Relaxed point defects in Sr3Pd2O5 (Immm)

Each is one defect in a periodic cell, named by the atoms that it adds and removes. Nearby atoms may have rearranged, and its site needn't be the most stable one. Unless it was free, the lattice is the bulk crystal's, which may come from another functional.

One interstitial P atom (O45PPd18Sr27, charge -1), loosely relaxed in r2SCAN:
91
Lattice="10.5054 0 0 0 12.0619 0 5.2527 6.0309 10.4274" pbc="T T T"
O 4.836 2.007 0.001
O 8.06 2.019 0.003
O 1.792 9.899 0.022
O 5.305 9.914 0.001
O 8.659 9.88 0.003
Sr 3.674 11.778 0.047
Sr 7.007 11.94 0.009
Sr 10.445 11.583 0.066
O 5.391 4.033 1.948
O 8.908 4.022 1.912
O 1.821 4.059 1.944
Pd 2.097 2.034 2.037
Pd 5.214 2.011 2.017
Pd 8.616 2.014 1.963
O 5.05 8.034 2.03
O 8.733 8.029 2.048
O 1.836 11.999 2.049
O 5.397 12.042 1.972
O 8.869 12.046 1.962
Pd 5.269 6.043 2.075
Pd 8.687 6.017 2.053
Pd 1.847 6.056 2.056
O 1.586 8.022 2.078
Pd 1.861 10.008 2.09
Pd 5.292 10.024 2.079
Pd 8.662 10.039 2.062
Sr 10.593 3.986 3.823
Sr 10.589 12.113 3.846
Sr 7.06 4.023 3.867
Sr 3.557 4.055 3.912
Sr 3.457 8.032 3.932
Sr 6.971 8.025 3.862
Sr 10.472 8.041 3.901
Sr 3.559 12.037 3.92
Sr 7.062 12.097 3.871
O 8.829 14.091 4.017
O 5.281 6.021 4.096
O 8.784 5.98 4.061
O 12.311 6.011 4.104
O 12.309 10.04 4.139
O 5.284 10.05 4.092
O 8.765 10.088 4.061
O 5.324 14.087 4.058
O 12.372 14.091 4.174
O 7.113 8.017 6.206
O 10.535 4.043 6.332
O 7.051 4.121 6.319
O 7.049 12.105 6.301
O 10.53 12.076 6.33
O 3.521 4.084 6.365
O 3.572 8.022 6.411
O 10.567 8.031 6.371
O 3.509 12.027 6.359
Sr 8.822 6.014 6.507
Sr 8.818 10.134 6.48
Sr 5.228 14.1 6.526
Sr 8.715 14.118 6.492
Sr 12.228 14.076 6.543
Sr 12.315 6.046 6.556
Sr 5.339 6.086 6.616
Sr 5.307 10.029 6.563
Sr 12.303 10.026 6.562
Pd 7.373 8.156 8.28
Pd 7.096 12.138 8.337
Pd 10.526 12.085 8.347
O 6.887 14.118 8.316
Pd 10.455 8.033 8.411
O 10.596 10.068 8.437
O 7.027 10.151 8.373
Pd 13.927 12.058 8.363
O 10.314 14.077 8.387
O 13.989 14.071 8.351
Pd 7.099 16.124 8.384
Pd 10.539 16.069 8.353
Pd 13.929 16.087 8.373
O 10.668 6.014 8.492
O 14.159 6.017 8.546
Pd 13.865 8.03 8.467
O 14.123 10.054 8.463
O 7.098 6.051 8.663
P 6.972 7.83 10.353
O 5.445 7.977 10.366
Sr 12.228 10.167 10.41
Sr 8.838 10.259 10.415
Sr 15.732 10.408 10.398
O 10.49 12.132 10.423
O 7.028 12.16 10.411
O 13.946 12.167 10.422
Sr 12.222 14.044 10.421
Sr 15.752 14.046 10.422
Sr 8.732 14.061 10.418

One interstitial P atom (O45PPd18Sr27, charge +1), loosely relaxed in r2SCAN:
91
Lattice="10.5054 0 0 0 12.0619 0 5.2527 6.0309 10.4274" pbc="T T T"
Sr 6.988 0.01 0.009
O 1.685 1.797 0.03
O 5.102 1.936 0.017
O 8.663 1.921 0.022
Sr 3.603 4.011 0.033
O 1.46 6.071 0.047
O 4.988 6.132 0.035
Sr 3.373 8.091 0.008
O 8.543 10.01 0.033
O 1.638 10.139 0.002
O 5.071 10.06 0.005
Sr 10.48 12.031 0.042
Sr 3.498 12.05 0.025
Sr 7.102 4.043 0.1
Pd 10.028 5.993 1.193
O 1.926 4.029 1.929
O 5.368 4.043 1.993
O 1.531 8.051 1.972
O 4.961 8.093 2.045
O 8.976 11.945 2.045
O 5.501 12.086 2.041
Pd 8.741 1.93 2.088
Pd 1.824 2.01 2.068
Pd 5.241 2.023 2.061
O 8.828 3.881 2.067
Pd 1.895 6.054 2.075
Pd 5.25 6.082 2.08
Pd 8.627 10.013 2.106
Pd 1.778 10.053 2.062
Pd 5.216 10.098 2.065
O 1.927 12.061 2.132
O 8.262 7.958 2.195
P 8.313 6.367 2.465
Sr 10.571 3.966 3.845
Sr 7.015 3.935 3.883
Sr 3.568 4.041 3.904
Sr 3.409 8.085 3.932
Sr 10.496 8.19 3.934
Sr 3.589 12.097 3.923
Sr 7.076 12.084 3.938
Sr 10.585 12.067 3.918
O 8.707 6.224 4.008
O 12.293 6.047 4.084
O 5.263 6.068 4.116
Sr 6.713 8.25 4.081
O 8.712 10.041 4.137
O 12.243 10.034 4.097
O 5.196 10.136 4.119
O 8.797 14.036 4.121
O 5.285 14.101 4.097
O 12.298 14.13 4.088
O 7.048 4.037 6.344
O 10.517 4.059 6.331
O 3.541 12.051 6.333
O 3.519 4.076 6.366
O 3.539 8.098 6.374
O 7.037 8.113 6.414
O 10.545 8.105 6.366
O 7.037 12.045 6.413
O 10.54 12.051 6.39
Sr 12.343 6.065 6.536
Sr 12.183 14.089 6.54
Sr 5.339 6.037 6.569
Sr 8.873 6.071 6.556
Sr 5.272 10.135 6.641
Sr 8.809 10.091 6.614
Sr 12.316 10.097 6.599
Sr 5.177 14.078 6.552
Sr 8.693 14.072 6.561
O 7.266 6.038 8.337
O 13.838 14.122 8.349
O 10.718 6.061 8.384
O 14.213 6.054 8.434
Pd 7.057 8.039 8.417
Pd 10.522 8.078 8.406
Pd 13.964 8.056 8.397
Pd 7 12.063 8.445
Pd 10.511 12.079 8.42
Pd 13.934 12.097 8.374
O 6.822 14.09 8.414
O 10.3 14.101 8.431
Pd 7.054 16.106 8.369
Pd 10.495 16.117 8.373
Pd 13.921 16.132 8.38
O 7.166 10.048 8.574
O 10.718 10.079 8.566
O 14.156 10.072 8.556
Sr 5.164 14.372 10.244
O 13.652 12.216 10.319
Sr 5.337 9.659 10.375
Sr 12.05 14.134 10.384

One interstitial P atom (O45PPd18Sr27, charge +3), loosely relaxed in r2SCAN:
91
Lattice="10.5054 0 0 0 12.0619 0 5.2527 6.0309 10.4274" pbc="T T T"
O 1.272 1.923 0.018
O 8.42 2.075 0.02
Sr 10.363 4.063 0.04
Sr 3.473 4.385 0.019
Sr 7.078 8.006 0.011
O 5.516 9.892 0.041
O 8.861 9.958 0.027
O 1.853 6.281 0.051
Sr 3.592 8.022 0.061
Sr 10.521 8.016 0.072
O 1.856 9.854 0.083
Sr 10.545 11.789 0.137
Sr 3.762 11.52 0.245
O 1.7 4.01 1.848
O 5.206 3.965 1.799
O 1.971 12.047 1.941
O 5.514 12.071 1.908
Pd 8.738 2.002 2.038
O 8.629 4.019 2.018
O 8.639 8.03 2.008
O 8.959 12.047 1.99
Pd 1.705 1.996 2.085
Pd 5.236 2.001 2.13
Pd 1.723 6.035 2.1
Pd 5.254 5.988 2.055
Pd 8.8 6.025 2.065
O 5.06 8.017 2.131
Pd 1.764 10.027 2.141
Pd 5.38 10.024 2.115
Pd 8.768 10.037 2.094
O 1.548 8.036 2.223
Sr 6.954 7.983 3.822
Sr 3.453 4.044 3.871
Sr 7.013 4.047 3.906
Sr 10.493 4.009 3.875
Sr 3.537 12.067 3.901
Sr 7.096 12.074 3.903
Sr 10.586 12.101 3.881
O 5.205 5.915 4.048
Sr 3.429 8.021 3.974
Sr 10.402 8.022 3.961
O 12.25 5.948 4.114
O 8.813 5.963 4.062
O 5.28 10.109 4.109
O 8.775 10.086 4.104
O 12.281 10.116 4.141
O 5.302 14.08 4.095
O 8.794 14.063 4.074
O 12.335 14.08 4.062
O 7.092 7.446 6.056
O 10.551 12.124 6.348
O 10.532 4.034 6.371
O 3.503 4.051 6.358
O 7.054 4.107 6.445
O 3.599 8.039 6.408
O 10.744 8.027 6.361
O 7.001 12.049 6.396
O 3.458 12.139 6.352
Sr 8.858 5.905 6.499
Sr 5.251 5.971 6.51
Sr 5.063 10.322 6.502
Sr 8.922 10.375 6.458
Sr 5.128 14.132 6.537
Sr 8.667 14.123 6.529
Sr 12.18 14.108 6.526
Sr 12.333 6.032 6.585
Sr 12.255 10.039 6.593
Pd 7.03 8.63 7.541
Pd 10.259 8.009 8.275
O 6.728 14.171 8.304
Pd 14.054 8.037 8.429
O 13.943 10.083 8.414
Pd 10.536 12.095 8.375
Pd 13.996 12.12 8.386
Pd 6.993 12.16 8.438
O 10.284 14.088 8.377
O 13.767 14.107 8.386
Pd 10.577 16.079 8.393
Pd 14.047 16.092 8.392
O 10.465 10.043 8.529
Pd 7.096 16.088 8.482
O 10.675 6.043 8.6
O 14.32 6.034 8.576
O 6.854 10.217 8.746
O 7.381 6.148 8.895
P 7.533 7.624 9.34
O 8.933 7.897 9.977
Sr 12.287 10.199 10.397
O 14.084 12.071 10.426
O 10.606 12.173 10.425
Sr 12.459 17.955 10.419

One interstitial P atom (O45PPd18Sr27, atomic moments summing to 0.9 μB), loosely relaxed in r2SCAN:
91
Lattice="10.5054 0 0 0 12.0619 0 5.2527 6.0309 10.4274" pbc="T T T"
O 4.814 2.001 0
O 8.06 2.017 0.002
O 1.781 9.897 0.022
O 5.293 9.919 0
O 8.66 9.886 0.003
Sr 3.685 11.781 0.047
Sr 7.007 11.937 0.011
Sr 10.432 11.586 0.073
O 1.821 4.037 1.894
O 5.398 4.032 1.945
O 8.91 4.024 1.907
Pd 5.208 2.012 2.016
Pd 8.611 2.017 1.964
Pd 1.869 6.046 2.049
O 5.041 8.033 2.039
O 8.716 8.029 2.048
O 5.389 12.04 1.977
O 8.863 12.047 1.97
Pd 2.098 1.999 2.06
Pd 5.275 6.044 2.077
Pd 8.682 6.017 2.054
O 1.574 8.015 2.075
Pd 1.879 9.997 2.086
Pd 5.297 10.02 2.081
Pd 8.659 10.039 2.065
O 1.812 11.997 2.057
Sr 10.588 3.99 3.81
Sr 10.57 12.102 3.849
Sr 7.062 4.023 3.871
Sr 3.573 4.057 3.912
Sr 3.464 8.021 3.939
Sr 6.971 8.027 3.868
Sr 10.462 8.036 3.897
Sr 3.569 12.022 3.927
Sr 7.059 12.098 3.872
O 8.831 14.094 4.016
O 5.285 6.019 4.099
O 8.781 5.98 4.062
O 12.317 5.996 4.079
O 5.286 10.048 4.094
O 12.315 10.028 4.114
O 8.766 10.085 4.063
O 5.325 14.087 4.058
O 12.376 14.101 4.148
O 7.125 8.023 6.231
O 10.54 4.044 6.327
O 7.063 12.106 6.319
O 10.538 12.073 6.328
O 3.527 4.084 6.364
O 7.066 4.127 6.353
O 3.58 8.02 6.412
O 10.574 8.03 6.37
O 3.512 12.026 6.357
Sr 8.84 6.011 6.506
Sr 8.829 10.134 6.48
Sr 5.211 14.095 6.528
Sr 8.718 14.121 6.487
Sr 12.222 14.077 6.536
Sr 12.321 6.043 6.555
Sr 5.334 6.08 6.617
Sr 5.298 10.035 6.565
Sr 12.305 10.022 6.559
Pd 7.368 8.147 8.278
Pd 7.125 12.142 8.339
Pd 10.532 12.086 8.345
O 6.864 14.127 8.316
O 13.96 14.072 8.342
Pd 10.544 16.066 8.349
Pd 10.454 8.033 8.411
O 7.014 10.148 8.376
O 10.602 10.067 8.443
Pd 13.924 12.059 8.361
O 10.302 14.076 8.377
Pd 7.115 16.125 8.395
Pd 13.929 16.088 8.372
O 10.669 6.013 8.491
O 14.17 6.017 8.544
Pd 13.864 8.028 8.466
O 14.12 10.055 8.459
O 7.096 6.071 8.682
P 6.967 7.875 10.361
O 5.447 7.985 10.379
Sr 12.235 10.172 10.41
Sr 8.857 10.268 10.412
Sr 15.719 10.425 10.39
O 10.492 12.143 10.424
O 7.019 12.173 10.408
O 13.943 12.175 10.42
Sr 12.221 14.048 10.421
Sr 15.735 14.049 10.422
Sr 8.744 14.062 10.421

One interstitial P atom (O45PPd18Sr27, charge +2, atomic moments summing to 0.9 μB), loosely relaxed in r2SCAN:
91
Lattice="10.5054 0 0 0 12.0619 0 5.2527 6.0309 10.4274" pbc="T T T"
Sr 6.993 0.012 -0.001
O 1.707 1.778 0.032
O 8.674 1.91 0.014
O 5.134 1.951 0.018
Sr 3.614 3.996 0.038
Sr 3.384 8.1 0.011
O 8.561 10.033 0.033
O 5.076 10.057 0.007
O 1.654 10.15 0.007
Sr 10.484 12.025 0.034
Sr 3.512 12.052 0.024
Sr 7.079 3.986 0.074
O 1.325 6.036 0.054
O 5.032 6.122 0.053
Pd 9.918 5.919 1.137
O 1.932 4.03 1.928
O 1.498 8.049 1.942
O 5.304 4.055 2.012
O 5.506 12.08 2.036
Pd 8.749 1.946 2.078
Pd 1.807 2.006 2.068
Pd 5.298 2.02 2.062
O 8.789 3.907 2.065
Pd 1.786 6.046 2.068
Pd 5.439 6.104 2.071
O 4.985 8.085 2.05
Pd 8.613 10.039 2.104
Pd 1.766 10.055 2.065
Pd 5.236 10.091 2.066
O 8.994 11.959 2.063
O 1.954 12.059 2.145
O 8.293 7.963 2.175
P 8.249 6.401 2.46
Sr 7.003 3.906 3.914
Sr 10.566 3.935 3.858
Sr 3.57 4.047 3.89
Sr 3.413 8.083 3.924
Sr 10.496 8.202 3.942
Sr 3.601 12.105 3.93
Sr 10.597 12.074 3.931
O 8.613 6.227 3.979
Sr 7.08 12.093 3.952
O 5.335 6.081 4.104
O 12.284 6.052 4.069
Sr 6.734 8.297 4.112
O 8.708 10.048 4.134
O 12.237 10.024 4.096
O 5.194 10.142 4.119
O 8.8 14.049 4.115
O 5.302 14.093 4.098
O 12.296 14.136 4.086
O 10.514 4.057 6.33
O 3.548 12.059 6.347
O 7.046 4.022 6.356
O 3.525 4.072 6.358
O 3.542 8.093 6.362
O 7.045 8.121 6.425
O 10.539 8.097 6.362
O 7.041 12.049 6.438
O 10.543 12.06 6.405
Sr 12.345 6.061 6.528
Sr 12.189 14.101 6.537
Sr 5.355 6.041 6.563
Sr 8.877 6.069 6.557
Sr 5.269 10.127 6.639
Sr 8.812 10.101 6.632
Sr 12.315 10.089 6.592
Sr 5.184 14.09 6.564
Sr 8.698 14.063 6.574
O 7.273 6.035 8.323
O 10.729 6.058 8.382
O 14.228 6.055 8.418
Pd 7.063 8.037 8.421
Pd 10.529 8.071 8.4
Pd 13.968 8.053 8.383
Pd 10.535 12.087 8.434
Pd 13.936 12.093 8.368
O 10.294 14.103 8.448
O 13.831 14.122 8.382
Pd 7.052 16.106 8.375
Pd 10.493 16.118 8.371
Pd 13.93 16.138 8.369
Pd 6.942 12.059 8.46
O 6.826 14.088 8.457
O 7.173 10.049 8.583
O 10.702 10.078 8.551
O 14.152 10.071 8.555
O 13.581 12.196 10.292
Sr 12.061 14.178 10.35
Sr 5.172 14.391 10.267
Sr 5.355 9.614 10.351

One interstitial B atom (BO45Pd18Sr27, charge +3), loosely relaxed in r2SCAN:
91
Lattice="10.5054 0 0 0 12.0619 0 5.2527 6.0309 10.4274" pbc="T T T"
O 5.103 10.078 0.008
O 5.216 4.015 1.825
O 8.649 4.013 1.84
Pd 8.574 10.037 1.922
Pd 5.488 10.067 1.928
Pd 1.753 2.005 2.024
Pd 5.198 2.023 1.999
Pd 8.789 2.026 1.985
O 1.679 4.015 1.951
Pd 1.728 6.027 2.019
Pd 5.23 6.009 1.991
Pd 8.825 6.001 1.994
O 1.924 8.038 2.012
Pd 1.732 10.045 2.039
O 1.569 12.057 1.993
O 5.358 8.039 2.175
O 8.871 8.035 2.16
O 5.149 12.059 2.169
O 8.639 12.061 2.166
B 7.039 10.048 3.57
Sr 6.984 4.014 3.819
Sr 3.458 4.028 3.857
Sr 10.517 4.007 3.87
Sr 3.514 7.948 3.872
Sr 10.611 7.948 3.885
Sr 3.378 12.141 3.873
Sr 10.48 12.144 3.876
Sr 7.042 7.484 3.959
Sr 6.958 12.609 3.964
O 8.796 14.177 4.047
O 5.2 5.914 4.05
O 8.839 5.894 4.053
O 12.266 6.035 4.054
O 5.807 10.046 4.06
O 8.258 10.045 4.06
O 12.244 10.047 4.069
O 12.23 14.059 4.058
O 5.154 14.198 4.052
O 6.994 4.011 6.329
O 6.99 7.981 6.324
O 3.511 8.065 6.319
O 10.477 8.07 6.325
O 3.511 12.039 6.315
O 10.471 12.031 6.328
O 6.99 12.114 6.324
O 3.454 4.008 6.369
O 10.539 4.013 6.379
Sr 12.21 6.032 6.533
Sr 12.234 10.053 6.539
Sr 12.303 14.06 6.54
Sr 5.182 5.974 6.585
Sr 8.739 5.966 6.583
Sr 8.709 10.044 6.628
Sr 5.242 10.052 6.612
Sr 5.27 14.124 6.575
Sr 8.835 14.116 6.586
Pd 7.001 8.017 8.348
Pd 14.01 8.046 8.341
Pd 14.005 12.056 8.342
O 10.379 6.028 8.423
O 13.866 6.023 8.424
Pd 10.515 8.045 8.354
O 6.937 10.048 8.388
Pd 6.973 12.084 8.35
Pd 10.503 12.052 8.355
O 10.7 14.07 8.445
Pd 6.983 16.07 8.363
Pd 10.609 16.081 8.393
Pd 13.919 16.068 8.384
O 6.874 6.018 8.468
O 10.389 10.05 8.497
O 13.991 10.049 8.485
O 7.197 14.075 8.46
O 14.171 14.069 8.454
Sr 5.252 6.043 10.4
Sr 8.69 6.041 10.409
Sr 12.232 6.118 10.373
O 10.538 7.919 10.408
O 14 7.923 10.396
O 7.011 8.069 10.402
Sr 5.256 10.043 10.394
Sr 8.697 10.047 10.4
Sr 12.229 10.046 10.373
O 7.076 12.042 10.402
O 10.606 12.175 10.406
O 14.058 12.16 10.401
Sr 12.335 13.974 10.388
Sr 5.362 14.055 10.418
Sr 8.798 14.061 10.42
O 7.068 16.074 10.42
O 14.205 16.068 10.425

One interstitial B atom (BO45Pd18Sr27, charge +1), loosely relaxed in r2SCAN:
91
Lattice="10.5054 0 0 0 12.0619 0 5.2527 6.0309 10.4274" pbc="T T T"
Sr 3.463 4.023 0.002
Sr 6.92 4.023 0.007
Sr 10.474 4.036 0.007
O 1.834 5.973 0.004
O 5.283 5.972 0.006
O 8.836 6.25 0.02
Sr 3.573 8.053 0.008
O 1.853 10.06 0.007
O 5.211 10.104 0.01
Sr 3.453 12.027 0.02
O 8.735 1.815 0.09
Pd 8.726 10.799 1.256
O 8.642 4.129 1.821
O 1.588 4.009 2
O 5.222 4.02 2.003
O 1.96 8.025 2.016
O 5.465 8.027 1.98
O 1.667 12.05 1.965
O 5.043 12.05 2.017
Pd 1.785 2.005 2.059
Pd 5.198 2.003 2.061
Pd 1.775 6.016 2.056
Pd 5.189 6.031 2.058
Pd 8.779 6.075 2.075
Pd 1.671 10.022 2.056
Pd 5.295 10.034 2.059
Pd 8.731 2.123 2.15
O 8.839 8.172 2.206
O 8.667 12.272 2.542
B 8.803 9.43 2.692
Sr 3.47 4.006 3.881
Sr 6.964 4.028 3.878
Sr 10.486 4.03 3.902
Sr 3.554 8.049 3.908
Sr 3.426 12.005 3.891
Sr 6.826 12.077 3.938
Sr 10.543 12.09 3.925
Sr 6.923 7.866 3.989
Sr 10.681 7.872 4
O 8.791 9.788 3.987
O 5.212 6.023 4.094
O 8.759 5.993 4.097
O 12.291 6.003 4.098
O 5.278 10.001 4.098
O 12.195 10.007 4.096
O 12.255 14.044 4.073
O 5.21 14.052 4.072
O 8.734 14.295 4.161
O 3.485 4.089 6.281
O 7.013 12.045 6.345
O 6.976 4.004 6.359
O 10.518 4.016 6.368
O 3.483 8.001 6.409
O 7.005 8.026 6.364
O 10.493 8.015 6.36
O 3.483 11.91 6.356
O 10.467 12.043 6.356
Sr 5.331 14.063 6.497
Sr 12.266 14.059 6.52
Sr 5.188 5.978 6.581
Sr 8.72 5.977 6.562
Sr 12.259 5.972 6.594
Sr 5.193 10.004 6.591
Sr 8.705 10.033 6.553
Sr 12.225 10.022 6.6
Sr 8.798 14.098 6.567
O 14.1 13.995 8.085
Pd 14.028 15.987 8.313
O 6.947 6.027 8.386
O 10.351 6.028 8.442
Pd 7.064 8.047 8.37
Pd 10.464 8.038 8.364
O 6.861 10.045 8.419
O 10.352 10.047 8.408
Pd 14.016 12.022 8.386
Pd 7.017 12.053 8.366
Pd 10.464 12.059 8.372
Pd 6.97 16.059 8.382
Pd 10.536 16.073 8.384
Pd 13.993 7.986 8.452
O 7.173 14.059 8.495
O 10.63 14.064 8.478
O 13.903 5.953 8.601
O 13.887 10.005 8.574
O 14.112 15.551 10.223
Sr 5.413 6.189 10.31
Sr 12.006 6.206 10.327
O 7.003 8.089 10.423
O 10.432 8.095 10.424
Sr 5.409 14.001 10.405
Sr 12.257 14.026 10.407

One interstitial B atom (BO45Pd18Sr27, charge +2, atomic moments summing to 1 μB), loosely relaxed in r2SCAN:
91
Lattice="10.5054 0 0 0 12.0619 0 5.2527 6.0309 10.4274" pbc="T T T"
Sr 3.474 4.024 0.011
Sr 6.939 4.039 0.002
Sr 10.506 4.038 0.006
O 1.767 6.018 0.005
O 5.244 6.014 0.01
O 8.781 6.233 0.024
Sr 3.537 8.061 0.01
O 1.77 10.078 0.009
O 5.221 10.099 0.007
Sr 3.449 12.023 0.019
O 8.72 1.816 0.087
Pd 8.708 10.81 1.235
O 8.7 4.104 1.831
O 1.641 4.009 1.98
O 5.269 4.017 1.997
O 1.927 8.028 2.022
O 5.414 8.028 1.997
O 1.66 12.052 1.973
O 5.068 12.051 2
Pd 1.798 2.006 2.067
Pd 5.212 2.002 2.061
Pd 8.723 2.109 2.136
Pd 1.786 6.012 2.059
Pd 5.178 6.021 2.064
Pd 8.775 6.061 2.074
Pd 1.664 10.027 2.065
Pd 5.31 10.04 2.059
O 8.838 8.17 2.169
O 8.694 12.256 2.495
B 8.794 9.415 2.683
Sr 3.485 4.005 3.886
Sr 6.973 4.021 3.891
Sr 10.502 4.022 3.895
Sr 3.547 8.053 3.902
Sr 3.438 12.005 3.894
Sr 10.569 12.096 3.946
Sr 6.909 7.861 3.986
Sr 10.677 7.869 3.993
O 8.776 9.793 3.963
Sr 6.841 12.082 3.955
O 5.215 6.01 4.098
O 8.762 5.994 4.09
O 12.295 5.992 4.098
O 5.287 10.01 4.094
O 12.197 10.012 4.098
O 5.221 14.054 4.075
O 12.26 14.053 4.077
O 8.742 14.261 4.145
O 3.493 4.085 6.328
O 6.976 4.006 6.362
O 10.527 4.016 6.362
O 3.489 8.001 6.409
O 7.006 8.032 6.361
O 10.497 8.02 6.359
O 3.499 11.92 6.367
O 7.03 12.028 6.354
O 10.466 12.034 6.361
Sr 5.313 14.041 6.513
Sr 12.245 14.034 6.519
Sr 5.199 5.999 6.582
Sr 8.724 5.978 6.559
Sr 12.252 5.993 6.589
Sr 5.216 10.008 6.594
Sr 8.735 10.024 6.559
Sr 12.243 10.021 6.603
Sr 8.781 14.099 6.565
O 14.064 13.998 8.117
Pd 14.016 15.992 8.321
O 6.961 6.027 8.381
O 10.356 6.028 8.431
Pd 7.077 8.045 8.365
Pd 10.453 8.041 8.362
Pd 13.988 7.985 8.445
O 10.439 10.048 8.436
Pd 7.045 12.047 8.368
Pd 14.022 12.013 8.395
Pd 10.445 12.055 8.372
Pd 6.975 16.062 8.38
Pd 10.538 16.073 8.377
O 6.919 10.043 8.451
O 7.104 14.06 8.481
O 10.582 14.065 8.465
O 13.913 5.949 8.606
O 13.945 9.999 8.584
O 14.046 15.596 10.219
Sr 5.429 6.212 10.301
Sr 11.981 6.226 10.31
O 7.028 8.078 10.424
O 10.411 8.096 10.424
Sr 5.386 13.994 10.399
Sr 12.196 13.991 10.403

One interstitial Ni atom (NiO45Pd18Sr27, charge +2), loosely relaxed in r2SCAN:
91
Lattice="10.5054 0 0 0 12.0619 0 5.2527 6.0309 10.4274" pbc="T T T"
Sr 7.095 8.018 0.006
O 5.368 9.967 0.026
O 8.98 9.988 0.031
Sr 7.174 12.072 0.025
O 4.971 3.993 1.843
O 8.5 4.024 1.845
O 1.508 4.005 1.907
Pd 1.754 2.003 2.026
Pd 5.199 2.007 1.996
Pd 8.831 2.054 2.004
Pd 1.745 6.008 2.02
Pd 5.186 5.977 1.984
Pd 8.817 6 1.999
Pd 1.775 10.048 2.039
Pd 5.215 10.03 1.998
Pd 8.887 10.05 2.01
O 2.024 12.054 1.985
O 9.03 12.068 2.031
O 1.583 8.032 2.058
O 5.078 8.015 2.113
O 8.601 8.038 2.138
O 5.5 12.042 2.067
Ni 7.045 10.041 3.457
Sr 6.939 4.012 3.849
Sr 3.414 3.998 3.87
Sr 10.477 4.025 3.891
Sr 6.911 7.524 3.941
Sr 3.387 7.974 3.901
Sr 10.454 7.978 3.908
Sr 3.57 12.095 3.897
Sr 10.62 12.097 3.904
Sr 7.08 12.551 3.944
O 5.126 5.881 4.042
O 5.311 10.032 4.038
O 8.76 10.095 4.05
O 8.756 5.908 4.054
O 12.205 5.999 4.059
O 12.253 10.059 4.066
O 5.191 14.147 4.051
O 12.255 14.064 4.061
O 8.815 14.206 4.057
O 6.986 4.033 6.337
O 6.971 7.97 6.33
O 6.949 12.087 6.328
O 3.473 4.034 6.38
O 10.523 4.036 6.379
O 3.478 8.032 6.351
O 10.464 8.028 6.357
O 3.46 12.021 6.35
O 10.447 12.025 6.354
Sr 12.327 6.018 6.547
Sr 5.178 10.031 6.538
Sr 8.653 10.046 6.545
Sr 12.172 10.036 6.543
Sr 12.185 14.06 6.542
Sr 5.287 5.968 6.567
Sr 8.844 5.984 6.566
Sr 5.158 14.095 6.561
Sr 8.712 14.11 6.568
Pd 6.995 8.01 8.356
Pd 10.495 8.019 8.38
Pd 14.016 8.031 8.376
O 6.794 10.034 8.408
Pd 10.492 12.04 8.379
Pd 14.014 12.045 8.377
Pd 6.991 12.056 8.354
O 6.859 14.071 8.373
O 10.373 14.066 8.381
O 13.838 14.068 8.373
Pd 7.019 16.085 8.372
Pd 10.555 16.084 8.39
Pd 14.024 16.081 8.394
O 7.262 6.017 8.47
O 10.783 6.017 8.487
O 14.248 6.019 8.493
O 10.263 10.03 8.463
O 13.794 10.037 8.472
Sr 5.439 6.038 10.421
Sr 8.887 6.029 10.41
O 10.738 7.937 10.419
O 14.243 7.943 10.416
O 7.192 7.986 10.406
Sr 8.643 10.031 10.376
Sr 12.164 10.031 10.379
Sr 15.705 10.046 10.379
O 7.21 12.108 10.402
O 10.75 12.146 10.412
O 14.261 12.175 10.412
Sr 8.814 14.044 10.401
Sr 5.374 14.059 10.402
O 7.236 16.032 10.42

One interstitial Ni atom (NiO45Pd18Sr27), loosely relaxed in r2SCAN:
91
Lattice="10.5054 0 0 0 12.0619 0 5.2527 6.0309 10.4274" pbc="T T T"
Sr 0.1 8.05 0.01
Sr 3.596 8.04 0.005
Sr 7.105 8.043 0.04
Sr 0.162 12.041 0.001
Sr 7.171 12.038 0.027
O 4.979 3.992 1.845
O 1.52 4.007 1.898
O 8.509 4.02 1.859
Pd 1.749 2 2.019
Pd 5.19 2.009 1.991
Pd 8.862 2.058 1.997
Pd 1.757 6.011 2.018
Pd 5.17 5.974 1.986
Pd 8.834 5.991 1.999
Pd 1.777 10.048 2.037
Pd 5.218 10.037 2.019
Pd 8.828 10.049 2.028
O 1.993 12.053 1.963
O 5.461 12.062 2.037
O 8.937 12.091 2.047
O 1.616 8.032 2.063
O 5.144 7.998 2.084
O 8.647 8.011 2.091
Sr 6.931 4.015 3.84
Sr 3.407 3.991 3.856
Sr 10.475 4.026 3.883
Sr 6.935 7.509 3.864
Sr 3.421 8.007 3.875
Sr 10.45 8.008 3.891
Sr 3.56 12.07 3.878
Sr 10.583 12.066 3.882
Sr 7.075 12.554 3.854
O 5.11 5.88 4.049
Ni 6.986 10.038 4.004
O 8.772 5.898 4.061
O 12.209 5.998 4.057
O 5.163 10.022 4.064
O 8.8 10.076 4.071
O 12.237 10.062 4.068
O 12.232 14.059 4.056
O 5.171 14.15 4.05
O 8.814 14.214 4.061
O 3.453 4.018 6.341
O 6.973 4.025 6.334
O 6.967 7.944 6.335
O 3.47 8.03 6.336
O 10.465 8.031 6.347
O 3.44 12.033 6.338
O 10.439 12.034 6.341
O 6.942 12.11 6.332
O 10.499 4.024 6.352
Sr 12.326 6.01 6.538
Sr 12.175 10.039 6.542
Sr 5.13 14.09 6.548
Sr 12.166 14.064 6.531
Sr 5.293 5.961 6.551
Sr 8.842 5.988 6.555
Sr 5.18 10.037 6.557
Sr 8.664 10.045 6.566
Sr 8.685 14.107 6.553
Pd 6.99 7.996 8.361
Pd 10.505 8.018 8.376
Pd 14.024 8.025 8.37
O 6.836 10.036 8.413
Pd 6.991 12.077 8.36
Pd 10.497 12.053 8.374
Pd 14.011 12.051 8.373
O 6.792 14.079 8.377
O 10.319 14.065 8.376
O 13.8 14.059 8.384
Pd 7.021 16.078 8.373
Pd 10.544 16.076 8.384
Pd 14.015 16.07 8.384
O 7.27 6.008 8.483
O 10.769 6.018 8.455
O 14.238 6.018 8.452
O 10.312 10.035 8.462
O 13.81 10.036 8.454
O 7.223 7.988 10.408
O 10.753 7.952 10.408
O 14.273 7.958 10.403
Sr 8.672 10.036 10.363
Sr 12.19 10.036 10.378
Sr 15.725 10.042 10.368
O 7.25 12.127 10.407
O 10.758 12.139 10.405
O 14.286 12.139 10.403
O 7.267 16.029 10.418
O 10.765 16.038 10.418
O 14.285 16.057 10.416
Sr 8.912 18.069 10.424
